Relaxed structures from a DFT study of an N vacancy near the interface of SiO2 on Si3N4

They can include metastable forms and reference structures, such as a clean host or a free molecule. Learned potentials proposed many of the starting structures, and made any amorphous part.

A periodic cell (H11N80O75Si97, net moment 1 μB), relaxed in r2SCAN:
263
Lattice="11.3 0 0 0 11.3 0 0.0291 0.0511 25.4063" pbc="T T T"
N 1.74 6.449 0.245
O 9.052 5.828 0.336
Si 6.812 8.757 0.291
Si 3.14 9.695 0.35
N 10.658 7.86 0.412
O 6.29 10.307 0.373
O 10.428 10.623 0.387
O 5.066 5.978 0.644
Si 9.46 2.143 0.747
N 4.155 8.355 0.821
O 10.93 2.831 0.944
Si 6.18 4.838 0.945
N 1.602 9.202 0.908
Si 1.057 1.973 0.986
Si 3.501 3.807 1.079
N 3.661 11.096 1.168
N 8.156 3.034 1.34
O 2.526 2.537 1.418
Si 10.023 6.564 1.395
N 5.123 3.569 1.492
Si 5.378 10.968 1.513
Si 1.539 6.056 1.862
N 6.617 8.014 1.851
N 9.099 0.815 1.967
N 11.225 5.428 1.95
Si 10.527 11.099 1.97
N 6.008 1.092 2.111
N 2.785 4.935 2.149
N 0.645 0.835 2.203
Si 7.611 1.626 2.287
N 7.135 5.331 2.326
Si 4.984 8.341 2.392
Si 1.173 9.04 2.605
Si 8.046 3.963 2.806
Si 5.381 2.581 2.883
Si 7.409 6.937 2.925
N 9.184 7.056 2.899
N 10.864 9.677 2.873
N 5.045 9.958 2.922
Si 3.528 10.825 2.943
N 1.52 7.387 3.042
H 10.109 9.002 2.95
H 3.767 6.587 3.347
Si 11.072 4.518 3.411
N 6.992 2.778 3.532
N 1.026 3.341 3.628
Si 2.635 4.037 3.58
N 2.187 10.013 3.585
N 9.553 3.784 3.692
N 4.404 7.307 3.655
Si 0.778 1.64 3.803
N 3.975 2.894 3.911
H 9.798 1.809 4.039
N 10.535 1.274 4.473
Si 9.736 6.63 4.53
N 11.243 5.87 4.617
N 6.824 7.265 4.575
N 2.542 5.323 4.681
Si 1.496 6.674 4.666
N 2.058 1.151 4.913
N 8.503 5.47 5.096
Si 5.23 7.022 5.142
Si 1.904 10.696 5.146
H 7.391 2.487 5.249
Si 9.092 3.931 5.434
Si 3.322 2.289 5.477
N 0.338 10.414 5.71
Si 10.298 0.298 5.803
N 9.301 7.705 5.831
Si 7.818 6.758 5.895
N 8.097 2.651 5.979
N 4.831 5.466 6.018
Si 3.237 4.715 6.096
N 1.945 7.536 6.122
H 10.97 4.833 6.343
N 3.083 10.086 6.255
N 8.938 10.642 6.271
H 5.546 10.642 6.4
N 5.068 8.139 6.513
N 10.247 4.184 6.632
Si 3.377 8.441 6.75
N 4.198 1.539 6.751
Si 9.311 9.028 6.869
Si 4.281 11.11 6.96
N 10.729 0.83 7.351
N 2.203 5.14 7.435
Si 5.797 5.196 7.434
N 7.014 6.475 7.366
Si 0.353 10.614 7.408
Si 7.501 2.439 7.572
N 6.108 3.494 7.713
Si 1.816 6.766 7.736
N 7.705 9.098 7.717
Si 6.339 8.062 7.821
Si 7.991 10.838 7.751
N 6.811 0.821 7.928
N 10.772 9.242 7.952
N 1.645 0.178 8.158
Si 4.707 2.541 8.169
N 0.603 3.107 8.331
Si 10.273 3.749 8.252
N 3.151 7.675 8.31
Si 0.539 1.451 8.449
N 8.948 2.675 8.531
Si 1.953 4.03 8.7
N 4.228 10.821 8.695
N 4.899 5.514 8.842
N 3.289 3.082 8.943
N 0.589 6.936 8.961
Si 5.675 0.333 9.248
N 8.889 11.111 9.194
Si 0.243 8.582 9.32
Si 4.284 6.991 9.426
N 5.621 8.107 9.441
Si 2.612 10.936 9.447
Si 9.417 1.411 9.599
N 10.222 4.843 9.577
H 5.285 4.989 9.62
N 5.116 1.816 9.763
N 1.699 9.526 9.888
N 11.093 1.205 9.998
H 9.362 4.817 10.106
N 1.691 4.798 10.221
Si 0.239 5.722 10.221
N 6.482 10.599 10.295
Si 3.583 2.265 10.467
N 2.424 0.962 10.691
Si 8.064 11.129 10.684
Si 5.869 9.096 10.83
N 10.902 8.671 10.909
N 8.444 1.53 10.992
N 3.856 6.475 11.03
H 8.795 7.034 11.061
Si 0.66 0.829 11.4
Si 2.926 5.002 11.383
Si 1.175 9.193 11.486
N 3.683 3.462 11.745
Si 9.972 7.528 11.789
N 11.162 6.235 11.859
O 7.032 8.702 11.935
N 4.462 9.162 11.896
N 8.712 10.71 12.243
Si 3.765 7.622 12.315
N 0.949 10.652 12.307
N 2.038 7.994 12.417
Si 9.093 1.127 12.503
N 10.789 1.572 12.613
O 2.241 5.407 12.815
O 5.646 4.732 12.938
Si 1.149 6.599 12.957
Si 7.428 9.908 13.003
N 6.091 11.05 13.026
Si 4.564 3.533 13.269
N 9.626 8.154 13.344
Si 4.606 10.24 13.3
H 10.185 8.982 13.527
O 3.266 11.137 13.521
O 5.442 2.235 13.596
O 8.069 1.594 13.7
N 4.67 7.041 13.748
Si 1.71 10.742 13.825
Si 6.029 5.956 13.927
O 7.482 6.739 13.923
Si 6.524 1.123 13.962
Si 0.143 1.891 14.137
O 1.269 3.043 14.132
O 0.83 6.877 14.536
Si 8.426 7.943 14.545
O 3.649 3.75 14.634
O 0.908 0.552 14.653
O 1.554 9.417 14.703
N 7.558 9.429 14.655
N 4.833 9.54 14.884
O 10.324 2.279 15.214
Si 4.52 7.91 15.238
O 6.196 5.159 15.344
Si 2.276 3.292 15.394
O 6.385 0.516 15.475
Si 1.542 8.008 15.477
Si 6.269 10.176 15.628
O 3.06 7.595 15.84
O 9.132 7.801 15.991
O 2.434 1.886 16.244
O 5.654 7.417 16.319
O 1.53 4.379 16.394
Si 6.344 5.988 16.723
Si 10.269 2.053 16.808
O 10.508 5.806 16.82
O 0.833 8.243 16.902
O 8.752 1.647 17.107
O 6.123 9.95 17.237
O 0.082 0.984 17.269
O 7.842 6.115 17.338
Si 9.318 6.809 17.251
Si 1.691 0.919 17.375
Si 0.25 4.702 17.379
O 1.972 10.598 17.483
O 10.639 3.395 17.6
O 5.481 5.185 17.786
Si 1.232 9.274 18.106
O 4.68 2.848 18.38
Si 7.975 1.821 18.503
O 6.843 0.722 18.627
O 7.276 3.281 18.614
Si 5.823 10.803 18.587
O 4.377 0.212 18.739
O 2.257 1.61 18.735
O 9.685 7.521 18.678
Si 5.805 3.953 18.765
O 0.704 5.19 18.838
O 11.11 9.718 18.751
Si 3.826 1.689 19.128
O 2.131 8.438 19.194
O 9.073 1.481 19.634
Si 9.981 8.873 19.553
O 8.56 9.617 19.739
O 6.022 9.882 19.91
O 5.75 4.655 20.216
O 3.872 6.619 20.254
Si 0.779 5.028 20.443
Si 2.531 7.522 20.49
O 3.94 2.147 20.674
O 1.871 3.861 20.693
Si 7.366 9.898 20.817
O 1.337 6.487 20.928
Si 4.861 5.654 21.128
O 10.574 8.788 21.076
Si 8.956 1.036 21.186
O 10.658 4.597 21.157
O 7.641 0.09 21.439
Si 3.142 3.278 21.509
O 10.209 0.11 21.612
O 2.871 8.524 21.728
O 8.914 2.486 21.915
O 3.992 4.579 21.994
O 5.826 6.564 22.035
O 7.273 8.782 21.982
Si 10.807 10.009 22.154
Si 10.025 3.608 22.32
O 1.088 10.318 22.375
O 2.63 2.475 22.791
O 11.245 2.699 22.838
Si 6.82 7.511 22.894
Si 2.144 9.245 22.969
O 8.127 6.641 23.316
O 9.35 4.415 23.548
O 10.106 9.533 23.528
Si 1.328 2.941 23.597
O 1.385 4.63 23.673
O 1.203 8.174 23.754
O 3.636 6.643 23.928
O 3.153 9.833 24.106
Si 8.381 5.419 24.359
Si 2.512 5.542 24.445
N 6.07 7.973 24.37
H 9.337 1.714 24.777
O 1.315 1.859 24.806
O 6.978 4.782 24.894
O 3.4 4.284 24.961
Si 4.686 7.239 25.061
Si 9.912 9.304 25.114
Si 1.008 7.974 25.342
O 8.38 8.971 25.356

A periodic cell (H11N80O75Si97, charge -2, net moment 1 μB), relaxed in r2SCAN:
263
Lattice="11.3 0 0 0 11.3 0 0.0291 0.0511 25.4063" pbc="T T T"
O 6.329 10.18 0.199
O 9.033 5.859 0.349
N 1.752 6.45 0.258
Si 6.845 8.642 0.255
Si 3.202 9.69 0.323
N 10.695 7.852 0.429
O 10.43 10.591 0.385
O 5.045 5.887 0.668
Si 9.519 2.18 0.767
N 4.172 8.31 0.805
O 10.983 2.885 0.944
N 1.654 9.223 0.885
Si 1.085 1.992 1.011
Si 6.161 4.745 1.003
N 3.759 11.105 1.042
Si 3.509 3.808 1.122
N 8.201 3.05 1.345
Si 5.462 10.912 1.334
Si 10.029 6.571 1.41
O 2.534 2.545 1.467
N 5.103 3.473 1.52
N 6.14 1.048 1.782
N 6.631 7.947 1.825
Si 1.554 6.087 1.888
N 9.177 0.838 1.95
N 11.236 5.457 1.966
Si 10.577 11.106 1.961
N 0.665 0.861 2.209
Si 7.644 1.585 2.206
N 2.79 4.96 2.166
N 7.103 5.268 2.387
Si 5.015 8.377 2.378
Si 1.306 9.124 2.608
Si 7.996 3.88 2.85
N 5.157 10 2.804
Si 5.27 2.296 2.852
Si 7.404 6.891 2.934
N 9.177 7.044 2.903
N 10.97 9.71 2.875
Si 3.731 11.088 2.92
H 10.243 9.007 2.971
N 1.555 7.442 3.053
Si 11.063 4.538 3.421
H 3.747 6.687 3.376
N 6.955 2.607 3.496
N 2.343 10.151 3.515
N 1.026 3.385 3.643
Si 2.65 4.091 3.617
N 9.537 3.796 3.706
N 4.427 7.373 3.667
Si 0.797 1.682 3.819
H 9.8 1.797 4.04
N 3.984 3.022 3.974
N 10.556 1.299 4.483
Si 9.739 6.647 4.538
N 11.25 5.906 4.616
N 6.841 7.27 4.579
N 2.544 5.382 4.706
Si 1.499 6.723 4.679
N 2.072 1.209 4.927
N 8.525 5.488 5.139
Si 1.972 10.749 5.094
H 7.425 2.46 5.236
Si 5.246 7.063 5.152
Si 9.112 3.942 5.444
Si 3.342 2.348 5.478
N 0.403 10.441 5.68
Si 10.351 0.317 5.812
N 9.314 7.736 5.827
Si 7.834 6.786 5.908
N 8.119 2.661 5.974
N 4.844 5.521 6.035
Si 3.256 4.753 6.109
N 1.954 7.587 6.132
N 3.122 10.124 6.229
H 11.014 4.817 6.335
H 5.595 10.722 6.261
N 8.987 10.661 6.277
N 5.098 8.189 6.521
N 10.293 4.165 6.619
N 4.232 1.581 6.738
Si 3.4 8.49 6.751
Si 9.351 9.051 6.874
Si 4.347 11.147 6.894
N 10.782 0.83 7.364
N 2.214 5.179 7.444
Si 5.824 5.228 7.436
N 7.034 6.516 7.381
Si 0.423 10.628 7.382
Si 7.538 2.453 7.573
N 6.152 3.53 7.702
Si 1.833 6.803 7.738
N 7.742 9.127 7.73
Si 6.362 8.103 7.83
Si 8.053 10.865 7.764
N 6.862 0.83 7.907
N 10.823 9.261 7.931
Si 4.74 2.579 8.146
N 1.689 0.181 8.161
Si 10.322 3.73 8.239
N 0.652 3.099 8.315
N 3.176 7.704 8.304
Si 0.574 1.439 8.501
N 8.989 2.67 8.536
N 4.308 10.803 8.613
Si 1.981 4.043 8.692
N 4.929 5.541 8.847
N 3.34 3.133 8.944
N 0.604 6.968 8.958
Si 5.709 0.347 9.206
N 8.925 11.127 9.226
Si 0.283 8.621 9.318
Si 4.298 7.011 9.422
Si 2.693 10.932 9.421
N 10.243 4.856 9.54
N 5.633 8.129 9.45
H 5.288 4.997 9.623
Si 9.459 1.433 9.656
N 5.183 1.845 9.712
N 1.742 9.532 9.887
N 11.133 1.26 10.057
H 9.382 4.813 10.065
N 1.691 4.819 10.206
Si 0.245 5.746 10.193
N 6.478 10.622 10.299
Si 3.645 2.246 10.435
N 2.614 0.892 10.62
Si 8.056 11.154 10.691
Si 5.847 9.128 10.832
N 10.907 8.726 10.894
N 8.402 1.552 10.995
N 3.847 6.493 11.022
H 8.798 7.094 11.007
Si 2.918 5.007 11.365
Si 0.75 1.068 11.529
Si 1.168 9.285 11.483
N 3.678 3.469 11.728
Si 9.972 7.577 11.749
N 11.146 6.27 11.826
N 4.431 9.179 11.9
O 6.984 8.716 11.957
Si 3.73 7.641 12.3
N 0.927 10.73 12.305
N 8.635 10.745 12.277
N 2.016 8.037 12.423
Si 8.978 1.171 12.548
N 10.595 1.619 12.707
O 2.225 5.438 12.792
Si 1.129 6.631 12.925
O 5.61 4.71 12.966
Si 7.361 9.933 13.013
N 6.016 11.058 13.055
Si 4.485 3.539 13.279
N 9.596 8.179 13.316
Si 4.537 10.244 13.313
H 10.115 9.039 13.479
O 3.22 11.144 13.592
O 7.921 1.645 13.72
O 5.301 2.22 13.671
N 4.641 7.04 13.745
Si 1.637 10.8 13.829
Si 5.998 5.957 13.918
O 7.454 6.736 13.903
Si 6.412 1.128 13.999
Si 0.044 1.935 14.15
O 1.146 3.12 14.204
O 0.777 6.89 14.507
Si 8.397 7.948 14.511
O 3.561 3.793 14.643
O 0.846 0.607 14.679
N 7.515 9.425 14.662
O 1.451 9.462 14.711
N 4.789 9.527 14.901
Si 4.465 7.901 15.23
O 10.266 2.313 15.292
O 6.181 5.173 15.344
Si 2.2 3.316 15.416
Si 1.474 8.035 15.44
O 6.311 0.5 15.513
Si 6.224 10.158 15.639
O 2.991 7.611 15.806
O 9.099 7.77 15.962
O 2.395 1.902 16.258
O 5.564 7.4 16.349
O 1.488 4.38 16.474
Si 6.29 5.988 16.727
O 10.432 5.763 16.84
Si 10.238 2.036 16.861
O 0.781 8.23 16.887
O 8.733 1.581 17.165
Si 9.267 6.804 17.241
O 0.054 0.966 17.31
O 6.113 9.923 17.258
Si 1.663 0.904 17.363
Si 0.186 4.684 17.427
O 7.776 6.144 17.366
O 1.948 10.578 17.471
O 10.596 3.367 17.69
O 5.441 5.136 17.767
Si 1.2 9.253 18.087
O 4.665 2.787 18.362
Si 7.947 1.784 18.545
O 7.252 3.249 18.611
Si 5.806 10.759 18.614
O 6.809 0.693 18.687
O 2.24 1.565 18.737
Si 5.774 3.909 18.744
O 9.651 7.525 18.662
O 11.088 9.711 18.748
O 4.354 0.157 18.767
O 0.615 5.207 18.883
Si 3.805 1.643 19.126
O 2.087 8.401 19.179
Si 9.964 8.862 19.55
O 9.032 1.471 19.693
O 8.546 9.606 19.754
O 6.013 9.839 19.94
O 5.709 4.609 20.193
O 3.834 6.578 20.216
Si 0.736 5.007 20.48
Si 2.501 7.489 20.477
O 3.915 2.127 20.664
O 1.834 3.833 20.683
Si 7.358 9.853 20.849
O 1.316 6.461 20.956
Si 4.827 5.621 21.097
O 10.568 8.761 21.067
Si 8.941 0.999 21.237
O 10.629 4.568 21.215
Si 3.11 3.255 21.498
O 7.634 11.338 21.489
O 10.209 0.077 21.619
O 2.868 8.486 21.704
O 8.908 2.44 21.984
O 3.961 4.557 21.971
O 5.81 6.531 21.975
O 7.281 8.713 21.99
Si 10.818 9.975 22.156
Si 10.021 3.566 22.386
O 1.102 10.28 22.352
O 2.62 2.454 22.785
O 11.258 2.661 22.861
Si 6.818 7.42 22.88
Si 2.161 9.209 22.961
O 8.115 6.522 23.268
O 10.124 9.502 23.527
Si 1.339 2.927 23.625
O 9.366 4.356 23.63
O 1.376 4.618 23.669
O 1.215 8.156 23.757
O 3.643 6.583 23.933
O 3.196 9.787 24.063
Si 8.367 5.371 24.402
N 6.089 7.831 24.364
Si 2.498 5.518 24.472
H 9.408 1.752 24.794
O 1.346 1.851 24.831
O 6.971 4.736 24.939
O 3.35 4.24 24.99
Si 4.69 7.159 25.087
Si 9.931 9.268 25.119
O 8.415 8.848 25.311
Si 1.042 7.984 25.36

A periodic cell (H11N80O75Si97, charge -3), relaxed in r2SCAN:
263
Lattice="11.3 0 0 0 11.3 0 0.0291 0.0511 25.4063" pbc="T T T"
O 6.338 10.176 0.189
O 9.035 5.868 0.348
N 1.761 6.452 0.256
Si 6.853 8.638 0.252
Si 3.211 9.691 0.318
N 10.704 7.851 0.426
O 10.433 10.589 0.387
O 5.051 5.888 0.668
Si 9.53 2.181 0.769
N 4.181 8.311 0.801
O 10.995 2.887 0.937
N 1.663 9.225 0.88
Si 1.094 1.99 1.01
Si 6.167 4.746 1.006
N 3.771 11.107 1.03
Si 3.517 3.806 1.118
N 8.213 3.054 1.343
Si 5.474 10.913 1.324
Si 10.037 6.571 1.412
O 2.546 2.54 1.455
N 5.112 3.471 1.511
N 6.154 1.049 1.765
N 6.641 7.945 1.821
Si 1.563 6.088 1.887
N 9.187 0.84 1.951
N 11.245 5.456 1.96
Si 10.585 11.107 1.965
N 0.673 0.861 2.205
Si 7.653 1.587 2.202
N 2.795 4.957 2.158
N 7.111 5.268 2.387
Si 5.026 8.378 2.376
Si 1.32 9.126 2.607
Si 5.275 2.292 2.846
N 5.169 10.003 2.794
Si 8.006 3.881 2.854
Si 7.415 6.891 2.936
N 9.188 7.044 2.901
N 10.983 9.709 2.873
Si 3.743 11.093 2.913
N 1.567 7.442 3.049
H 10.257 9.009 2.986
Si 11.074 4.537 3.419
H 3.758 6.693 3.381
N 6.961 2.605 3.487
N 2.356 10.157 3.505
N 1.037 3.382 3.633
Si 2.661 4.089 3.613
N 9.549 3.795 3.702
N 4.441 7.378 3.665
Si 0.809 1.679 3.822
N 3.996 3.023 3.958
H 9.815 1.799 4.073
N 10.576 1.29 4.494
Si 9.753 6.646 4.54
N 11.264 5.904 4.606
N 6.856 7.273 4.575
N 2.557 5.381 4.697
Si 1.515 6.722 4.681
N 2.096 1.209 4.909
N 8.537 5.488 5.134
Si 1.99 10.749 5.096
H 7.455 2.447 5.229
Si 5.26 7.07 5.155
Si 9.131 3.943 5.449
Si 3.361 2.35 5.47
N 0.433 10.448 5.695
Si 10.383 0.318 5.841
N 9.334 7.734 5.824
Si 7.851 6.791 5.908
N 8.153 2.648 5.961
N 4.854 5.529 6.024
Si 3.27 4.752 6.104
N 1.972 7.579 6.129
H 5.614 10.749 6.119
N 3.142 10.12 6.213
N 9.02 10.652 6.281
H 11.034 4.816 6.353
N 5.116 8.198 6.515
N 10.308 4.164 6.624
N 4.261 1.58 6.708
Si 3.417 8.492 6.755
Si 4.4 11.141 6.839
Si 9.387 9.047 6.883
N 10.81 0.819 7.393
N 2.231 5.158 7.439
Si 5.843 5.224 7.422
N 7.045 6.517 7.372
Si 0.462 10.631 7.407
Si 7.557 2.44 7.559
N 6.174 3.531 7.647
Si 1.851 6.784 7.736
N 7.767 9.118 7.727
Si 6.379 8.107 7.834
Si 8.083 10.858 7.767
N 6.888 0.811 7.859
N 10.857 9.251 7.925
Si 4.766 2.58 8.122
N 1.711 0.179 8.215
Si 10.339 3.707 8.244
N 0.668 3.077 8.312
N 3.197 7.684 8.295
N 8.993 2.661 8.533
N 4.374 10.761 8.531
Si 0.576 1.421 8.578
Si 2.001 4.013 8.693
N 4.948 5.525 8.835
N 3.363 3.102 8.939
N 0.618 6.951 8.941
Si 5.728 0.341 9.167
N 8.925 11.124 9.243
Si 0.318 8.608 9.317
Si 4.314 6.992 9.42
N 5.646 8.112 9.448
Si 2.77 10.901 9.433
N 10.252 4.847 9.531
H 5.288 4.963 9.606
Si 9.445 1.439 9.688
N 5.276 1.871 9.653
N 1.768 9.505 9.895
N 11.102 1.298 10.111
H 9.406 4.777 10.078
N 1.704 4.813 10.189
Si 0.257 5.734 10.182
N 6.463 10.614 10.288
Si 3.728 2.191 10.428
N 2.912 0.756 10.631
Si 8.032 11.152 10.696
Si 5.832 9.124 10.827
N 10.901 8.713 10.868
N 8.335 1.554 10.988
N 3.853 6.476 11.012
H 8.793 7.078 10.996
Si 2.925 4.982 11.353
Si 1.141 9.323 11.488
Si 0.639 1.266 11.71
N 3.709 3.463 11.705
Si 9.971 7.572 11.727
N 11.146 6.263 11.81
N 4.418 9.155 11.89
O 6.965 8.713 11.957
Si 3.711 7.625 12.288
N 0.816 10.73 12.323
N 8.573 10.766 12.298
N 2.007 8.041 12.426
Si 8.849 1.2 12.573
N 10.424 1.676 12.768
O 2.225 5.436 12.772
Si 1.126 6.629 12.912
O 5.615 4.668 12.996
Si 7.31 9.934 13.015
N 5.956 11.044 13.063
Si 4.443 3.533 13.285
N 9.58 8.184 13.291
Si 4.478 10.226 13.297
H 10.093 9.051 13.442
O 3.166 11.11 13.597
O 7.786 1.682 13.731
O 5.174 2.18 13.721
N 4.63 7.013 13.739
Si 1.568 10.825 13.812
Si 5.99 5.938 13.919
O 7.445 6.722 13.894
Si 6.308 1.111 14.02
Si 0.047 1.987 14.11
O 1.065 3.243 14.289
O 0.75 6.888 14.492
Si 8.384 7.945 14.487
O 3.525 3.836 14.649
O 0.824 0.651 14.694
N 7.479 9.408 14.661
O 1.387 9.488 14.727
N 4.75 9.504 14.893
Si 4.43 7.879 15.215
O 10.263 2.325 15.298
Si 2.174 3.368 15.444
O 6.185 5.175 15.358
Si 1.438 8.049 15.416
O 6.247 0.473 15.531
Si 6.179 10.128 15.632
O 2.951 7.605 15.781
O 9.089 7.765 15.941
O 2.377 1.94 16.271
O 5.516 7.391 16.358
O 1.517 4.43 16.55
Si 6.271 5.998 16.733
O 10.408 5.761 16.85
Si 10.243 2.046 16.851
O 0.766 8.225 16.887
O 8.736 1.592 17.172
Si 9.25 6.815 17.231
Si 1.65 0.913 17.347
O 0.042 0.966 17.33
O 6.088 9.897 17.26
Si 0.176 4.699 17.447
O 7.753 6.174 17.381
O 1.944 10.584 17.463
O 10.609 3.367 17.707
O 5.436 5.134 17.778
Si 1.196 9.257 18.069
O 4.664 2.78 18.36
Si 7.945 1.778 18.544
O 7.246 3.241 18.629
Si 5.802 10.749 18.607
O 6.815 0.676 18.678
O 2.235 1.554 18.734
Si 5.77 3.903 18.745
O 9.638 7.543 18.651
O 11.091 9.72 18.75
O 4.355 0.153 18.778
O 0.568 5.244 18.91
Si 3.797 1.638 19.119
O 2.079 8.404 19.175
Si 9.963 8.871 19.541
O 9.022 1.468 19.704
O 8.549 9.622 19.759
O 6.012 9.836 19.941
O 5.699 4.6 20.198
O 3.832 6.583 20.213
Si 0.722 5.023 20.494
Si 2.498 7.496 20.471
O 3.903 2.134 20.657
O 1.817 3.841 20.681
Si 7.356 9.854 20.848
O 1.322 6.469 20.976
Si 4.82 5.622 21.093
O 10.565 8.765 21.063
Si 8.934 0.998 21.244
O 10.621 4.58 21.241
Si 3.097 3.26 21.488
O 7.628 11.336 21.502
O 10.204 0.079 21.63
O 2.873 8.495 21.697
O 8.904 2.439 21.995
O 3.945 4.563 21.967
O 5.808 6.527 21.972
O 7.284 8.708 21.986
Si 10.818 9.974 22.153
Si 10.018 3.564 22.398
O 1.102 10.28 22.35
O 2.614 2.457 22.778
O 11.256 2.658 22.867
Si 6.82 7.414 22.875
Si 2.164 9.211 22.956
O 8.117 6.514 23.262
O 10.132 9.498 23.527
Si 1.34 2.925 23.627
O 9.367 4.35 23.646
O 1.376 4.615 23.675
O 1.223 8.155 23.754
O 3.649 6.582 23.931
O 3.202 9.789 24.056
Si 8.369 5.373 24.406
N 6.096 7.827 24.361
Si 2.505 5.517 24.471
H 9.416 1.749 24.798
O 1.352 1.845 24.828
O 6.974 4.739 24.939
O 3.359 4.239 24.984
Si 4.696 7.158 25.085
Si 9.94 9.266 25.12
O 8.422 8.843 25.305
Si 1.052 7.985 25.358
